Relaxed structures from a DFT study of the reaction HfCl4 → HfCl3* + Cl* (dissociative adsorption) on bare hexagonal La2O3(0001)

They can include metastable forms and reference structures, such as a clean host or a free molecule. Learned potentials proposed many of the starting structures, and made any amorphous part.

A slab (Cl4HfLa36O54), relaxed in r2SCAN+rVV10 with the first 45 atoms held:
95
Lattice="11.7859 0 0 -5.893 10.2069 0 0 0 27.5" pbc="T T F"
O 1.963 1.134 6
O 5.891 1.134 6
O 9.82 1.134 6
O -0.001 4.536 6
O 3.927 4.536 6
O 7.856 4.536 6
O -1.966 7.938 6
O 1.963 7.938 6
O 5.891 7.938 6
La -0.001 2.267 6.603
La 3.928 2.267 6.603
La 7.856 2.267 6.603
La -1.965 5.67 6.603
La 1.963 5.67 6.603
La 5.892 5.67 6.603
La -3.93 9.072 6.603
La -0.001 9.072 6.603
La 3.928 9.072 6.603
O 3.926 0 8.106
O 7.855 0 8.106
O 11.784 0 8.106
O 1.962 3.402 8.106
O 5.891 3.402 8.106
O 9.819 3.402 8.106
O -0.002 6.805 8.106
O 3.926 6.805 8.106
O 7.855 6.805 8.106
La 1.96 1.131 9.585
La 5.888 1.131 9.585
La 9.817 1.131 9.585
La -0.005 4.533 9.585
La 3.924 4.533 9.585
La 7.853 4.533 9.585
La -1.969 7.936 9.585
La 1.96 7.936 9.585
La 5.888 7.936 9.585
O -0.004 2.265 10.241
O 3.924 2.265 10.241
O 7.853 2.265 10.241
O -1.968 5.668 10.241
O 1.96 5.668 10.241
O 5.889 5.668 10.241
O -3.933 9.07 10.241
O -0.004 9.07 10.241
O 3.924 9.07 10.241
O 1.905 1.147 11.989
O 9.844 1.157 11.992
O -0.003 4.497 11.996
O 7.844 4.536 12.047
O 3.949 4.57 12.029
O 5.903 7.908 12.017
O 5.918 1.098 12.071
O -1.961 7.935 12.097
O 1.92 7.949 12.082
La -0.009 2.265 12.687
La 3.91 2.262 12.694
La 7.88 2.255 12.688
La -1.942 5.635 12.67
La 1.95 5.648 12.674
La 5.892 5.673 12.68
La -3.949 9.109 12.68
La -0.025 9.076 12.739
La 3.941 9.086 12.696
O 3.694 0.177 14.063
O 2.064 3.427 14.149
O 0.019 6.561 14.123
O 8.176 0.057 14.238
O 5.866 3.327 14.199
O 9.794 3.381 14.163
O -3.936 6.822 14.216
O 3.878 6.944 14.25
O 5.798 10.073 14.229
O -0.072 9.074 15.46
La -2.038 7.862 15.555
La 1.913 7.871 15.569
La 2.029 1.132 15.684
La 5.921 1.214 15.707
La 9.816 1.231 15.695
La 3.911 4.522 15.709
La 7.856 4.547 15.661
La 0.003 4.556 15.673
La 5.994 7.91 15.709
O 0.041 2.28 16.102
O 7.863 2.335 16.25
O 5.888 5.657 16.194
O -3.858 9.065 16.211
O -1.973 5.666 16.276
O 1.952 5.684 16.253
O 3.963 2.273 16.357
O 3.921 8.959 16.696
Cl 1.329 9.617 18.185
Hf 3.774 9.063 18.577
Cl 6.091 8.437 18.843
Cl 10.06 1.193 18.94
Cl 3.021 7.014 19.506

A slab (Cl4HfLa36O54), relaxed in r2SCAN+rVV10 with the first 45 atoms held:
95
Lattice="11.7859 0 0 -5.893 10.2069 0 0 0 27.5" pbc="T T F"
O 1.963 1.134 6
O 5.891 1.134 6
O 9.82 1.134 6
O -0.001 4.536 6
O 3.927 4.536 6
O 7.856 4.536 6
O -1.966 7.938 6
O 1.963 7.938 6
O 5.891 7.938 6
La -0.001 2.267 6.603
La 3.928 2.267 6.603
La 7.856 2.267 6.603
La -1.965 5.67 6.603
La 1.963 5.67 6.603
La 5.892 5.67 6.603
La -3.93 9.072 6.603
La -0.001 9.072 6.603
La 3.928 9.072 6.603
O 3.926 0 8.106
O 7.855 0 8.106
O 11.784 0 8.106
O 1.962 3.402 8.106
O 5.891 3.402 8.106
O 9.819 3.402 8.106
O -0.002 6.805 8.106
O 3.926 6.805 8.106
O 7.855 6.805 8.106
La 1.96 1.131 9.585
La 5.888 1.131 9.585
La 9.817 1.131 9.585
La -0.005 4.533 9.585
La 3.924 4.533 9.585
La 7.853 4.533 9.585
La -1.969 7.936 9.585
La 1.96 7.936 9.585
La 5.888 7.936 9.585
O -0.004 2.265 10.241
O 3.924 2.265 10.241
O 7.853 2.265 10.241
O -1.968 5.668 10.241
O 1.96 5.668 10.241
O 5.889 5.668 10.241
O -3.933 9.07 10.241
O -0.004 9.07 10.241
O 3.924 9.07 10.241
O 1.927 1.107 12.034
O 5.926 1.114 12.036
O 9.814 1.158 12.016
O 0.003 4.532 12.035
O 7.849 4.528 12.035
O 3.92 4.575 12.036
O -1.971 7.94 12.035
O 1.938 7.92 12.018
O 5.913 7.925 12.017
La -0.01 2.269 12.684
La 3.923 2.267 12.674
La 7.86 2.269 12.687
La -1.968 5.667 12.677
La 1.951 5.674 12.688
La 5.897 5.672 12.685
La -3.933 9.062 12.688
La -0.006 9.064 12.685
La 3.926 9.07 12.69
O 3.942 0.072 14.112
O 2.019 3.341 14.112
O 5.812 3.377 14.113
O -1.955 3.417 14.155
O -0.027 6.8 14.151
O 7.861 6.78 14.155
O 3.931 6.982 14.232
O 2.11 10.111 14.232
O 5.736 10.122 14.228
La 5.855 1.144 15.636
La 1.987 1.157 15.637
La -0.025 4.54 15.64
La 3.931 4.498 15.636
La 7.866 4.551 15.642
La -1.963 7.917 15.64
La 9.817 1.184 15.682
La 1.92 7.914 15.681
La 5.933 7.912 15.683
O 0.023 2.284 16.147
O 7.821 2.287 16.112
O 1.958 5.629 16.106
O 5.89 5.637 16.149
O -3.898 9.087 16.11
O -0.031 9.084 16.145
O 3.925 2.265 16.299
O -1.969 5.669 16.266
O 3.926 9.071 16.766
Cl 9.777 1.262 18.71
Cl 1.88 7.828 18.711
Cl 6.023 7.912 18.71
Hf 3.927 9.073 18.77
Cl 3.93 9.076 21.156

A slab (Cl4HfLa36O54), relaxed in r2SCAN+rVV10 with the first 45 atoms held:
95
Lattice="11.7859 0 0 -5.893 10.2069 0 0 0 27.5" pbc="T T F"
O 1.963 1.134 6
O 5.892 1.134 6
O 9.82 1.134 6
O -0.001 4.536 6
O 3.927 4.536 6
O 7.856 4.536 6
O -1.966 7.938 6
O 1.963 7.938 6
O 5.892 7.938 6
La -0.001 2.267 6.603
La 3.928 2.267 6.603
La 7.856 2.267 6.603
La -1.965 5.67 6.603
La 1.963 5.67 6.603
La 5.892 5.67 6.603
La -3.93 9.072 6.603
La -0.001 9.072 6.603
La 3.928 9.072 6.603
O 3.926 0 8.106
O 7.855 0 8.106
O 11.784 0 8.106
O 1.962 3.402 8.106
O 5.891 3.402 8.106
O 9.82 3.402 8.106
O -0.002 6.805 8.106
O 3.926 6.805 8.106
O 7.855 6.805 8.106
La 1.96 1.131 9.585
La 5.888 1.131 9.585
La 9.817 1.131 9.585
La -0.005 4.533 9.585
La 3.924 4.533 9.585
La 7.853 4.533 9.585
La -1.969 7.936 9.585
La 1.96 7.936 9.585
La 5.888 7.936 9.585
O -0.004 2.265 10.241
O 3.924 2.265 10.241
O 7.853 2.265 10.241
O -1.968 5.668 10.241
O 1.96 5.668 10.241
O 5.889 5.668 10.241
O -3.933 9.07 10.241
O -0.004 9.07 10.241
O 3.924 9.07 10.241
O 1.917 1.135 12.029
O 5.902 1.076 11.989
O 9.835 1.157 12.017
O -0.003 4.523 12.048
O 1.923 7.946 11.992
O -1.937 7.954 11.995
O 7.85 4.542 12.097
O 3.939 4.575 12.071
O 5.896 7.894 12.082
La 7.827 2.232 12.679
La -0.01 2.265 12.681
La 3.935 2.254 12.693
La 5.893 5.647 12.738
La -1.954 5.707 12.67
La 1.956 5.697 12.687
La -3.911 9.072 12.674
La -0.003 9.066 12.686
La 3.902 9.076 12.696
O 3.849 0.071 14.149
O 5.851 3.105 14.065
O -3.737 6.951 14.127
O 2.036 3.418 14.199
O 9.794 3.388 14.216
O 0.023 6.788 14.163
O 3.704 7.049 14.236
O 5.795 10.088 14.246
O 2.121 10.193 14.232
O 5.918 5.606 15.447
La 7.95 4.507 15.557
La 5.974 7.928 15.563
La 1.976 1.125 15.71
La 5.853 1.191 15.685
La 9.783 1.234 15.714
La -0.019 4.532 15.659
La 3.834 4.52 15.707
La -1.992 7.932 15.676
La 1.876 7.883 15.698
O -0.038 9.101 16.104
O 0.004 2.269 16.189
O 7.821 2.333 16.222
O 1.893 5.641 16.254
O -1.966 5.664 16.275
O -3.943 9.056 16.258
O 3.897 2.295 16.358
O 4.029 9.12 16.696
Cl 4.76 6.541 18.177
Hf 4.021 8.936 18.576
Cl 9.301 1.05 18.849
Cl 1.803 8.108 18.946
Cl 6.176 9.3 19.501

A slab (Cl4HfLa36O54), relaxed in r2SCAN+rVV10 with the first 45 atoms held:
95
Lattice="11.7859 0 0 -5.893 10.2069 0 0 0 27.5" pbc="T T F"
O 1.963 1.134 6
O 5.891 1.134 6
O 9.82 1.134 6
O -0.001 4.536 6
O 3.927 4.536 6
O 7.856 4.536 6
O -1.966 7.938 6
O 1.963 7.938 6
O 5.891 7.938 6
La -0.001 2.267 6.603
La 3.928 2.267 6.603
La 7.856 2.267 6.603
La -1.965 5.67 6.603
La 1.963 5.67 6.603
La 5.892 5.67 6.603
La -3.93 9.072 6.603
La -0.001 9.072 6.603
La 3.928 9.072 6.603
O 3.926 0 8.106
O 7.855 0 8.106
O 11.784 0 8.106
O 1.962 3.402 8.106
O 5.891 3.402 8.106
O 9.819 3.402 8.106
O -0.002 6.805 8.106
O 3.926 6.805 8.106
O 7.855 6.805 8.106
La 1.96 1.131 9.585
La 5.888 1.131 9.585
La 9.817 1.131 9.585
La -0.005 4.533 9.585
La 3.924 4.533 9.585
La 7.853 4.533 9.585
La -1.969 7.936 9.585
La 1.96 7.936 9.585
La 5.888 7.936 9.585
O -0.004 2.265 10.241
O 3.924 2.265 10.241
O 7.853 2.265 10.241
O -1.968 5.668 10.241
O 1.96 5.668 10.241
O 5.889 5.668 10.241
O -3.933 9.07 10.241
O -0.004 9.07 10.241
O 3.924 9.07 10.241
O 9.894 1.149 12.032
O 1.898 1.156 12.028
O 4.018 4.578 12.011
O 7.855 4.587 12.05
O 1.938 7.934 12.021
O 5.873 7.916 11.964
O 5.828 1.061 12.107
O -0.054 4.51 12.098
O -1.953 7.894 12.235
La 7.824 2.226 12.646
La 0.016 2.29 12.715
La 3.869 2.295 12.684
La 1.98 5.643 12.718
La 5.93 5.705 12.661
La 3.907 9.048 12.677
La -3.978 9.073 12.694
La -1.982 5.622 12.813
La 0.052 9.035 12.775
O 8.108 0.11 14.109
O 2.32 3.595 14.097
O 9.339 3.156 14.242
O 7.566 7.056 14.206
O 3.564 0.187 14.253
O 6.005 3.288 14.325
O 0.345 6.535 14.289
O 5.707 9.888 14.321
O 3.846 7.057 14.437
O 0.122 2.375 15.336
O -0.076 9.082 15.338
La 9.886 1.17 15.375
O -2.112 5.632 15.488
La 5.733 1.158 15.636
La 3.923 4.513 15.746
La -2.088 7.945 15.701
La 5.964 7.853 15.714
La 2.009 1.089 15.763
La 7.788 4.341 15.779
La 0.048 4.686 15.857
La 1.839 7.835 15.853
O 5.943 5.613 16.312
O 3.887 2.267 16.401
O 2.08 5.613 16.462
O -3.956 9.044 16.462
O 7.691 2.07 16.752
O 3.184 9.762 17.155
Cl -0.396 6.934 17.802
Cl -1.532 2.655 18.024
Hf 8.298 0.907 18.251
Cl 6.005 0.117 18.454
Cl 8.797 0.823 20.575

A slab (Cl4HfLa36O54), relaxed in r2SCAN+rVV10 with the first 45 atoms held:
95
Lattice="11.7859 0 0 -5.893 10.2069 0 0 0 27.5" pbc="T T F"
O 1.963 1.134 6
O 5.892 1.134 6
O 9.82 1.134 6
O -0.001 4.536 6
O 3.927 4.536 6
O 7.856 4.536 6
O -1.966 7.938 6
O 1.963 7.938 6
O 5.892 7.938 6
La -0.001 2.267 6.603
La 3.928 2.267 6.603
La 7.856 2.267 6.603
La -1.965 5.67 6.603
La 1.963 5.67 6.603
La 5.892 5.67 6.603
La -3.93 9.072 6.603
La -0.001 9.072 6.603
La 3.928 9.072 6.603
O 3.926 0 8.106
O 7.855 0 8.106
O 11.784 0 8.106
O 1.962 3.402 8.106
O 5.891 3.402 8.106
O 9.82 3.402 8.106
O -0.002 6.805 8.106
O 3.926 6.805 8.106
O 7.855 6.805 8.106
La 1.96 1.131 9.585
La 5.888 1.131 9.585
La 9.817 1.131 9.585
La -0.005 4.533 9.585
La 3.924 4.533 9.585
La 7.853 4.533 9.585
La -1.969 7.936 9.585
La 1.96 7.936 9.585
La 5.888 7.936 9.585
O -0.004 2.265 10.241
O 3.924 2.265 10.241
O 7.853 2.265 10.241
O -1.968 5.668 10.241
O 1.96 5.668 10.241
O 5.889 5.668 10.241
O -3.933 9.07 10.241
O -0.004 9.07 10.241
O 3.924 9.07 10.241
O 1.945 1.123 12.035
O 9.83 1.114 11.961
O 1.959 7.936 11.987
O 5.88 7.956 11.962
O 5.897 1.121 12.061
O 3.921 4.546 12.058
O 7.869 4.542 12.103
O -0.019 4.551 12.097
O -1.96 7.913 12.098
La 7.893 2.233 12.661
La -0.021 2.26 12.688
La 3.904 2.255 12.685
La 1.96 5.69 12.699
La 5.882 5.718 12.66
La -3.945 9.059 12.688
La 0.016 9.057 12.699
La 3.92 9.067 12.69
La -1.97 5.665 12.767
O 9.801 3.053 14.125
O 7.545 6.963 14.129
O 3.896 0.037 14.174
O 1.982 3.364 14.172
O 5.904 3.411 14.213
O 0.256 6.949 14.199
O 3.963 6.962 14.246
O 2.121 10.159 14.244
O 5.779 10.142 14.272
O -2.046 5.623 15.278
La 7.741 4.469 15.572
La 1.981 1.142 15.691
La 5.876 1.17 15.662
La 9.822 1.249 15.662
La 3.952 4.506 15.664
La 0.041 4.553 15.738
La 1.838 7.865 15.744
La 5.993 7.882 15.664
La -1.932 7.962 15.739
O 2.044 5.618 16.208
O -0.006 9.167 16.201
O 0.027 2.303 16.284
O 3.926 2.267 16.311
O 7.835 2.287 16.302
O 5.9 5.643 16.305
O -3.886 9.078 16.287
O 3.939 9.082 16.87
Cl -0.72 6.39 17.903
Hf 4.015 9.13 18.726
Cl 9.92 1.222 19.144
Cl 6.01 7.992 19.152
Cl 2.061 8.011 19.297
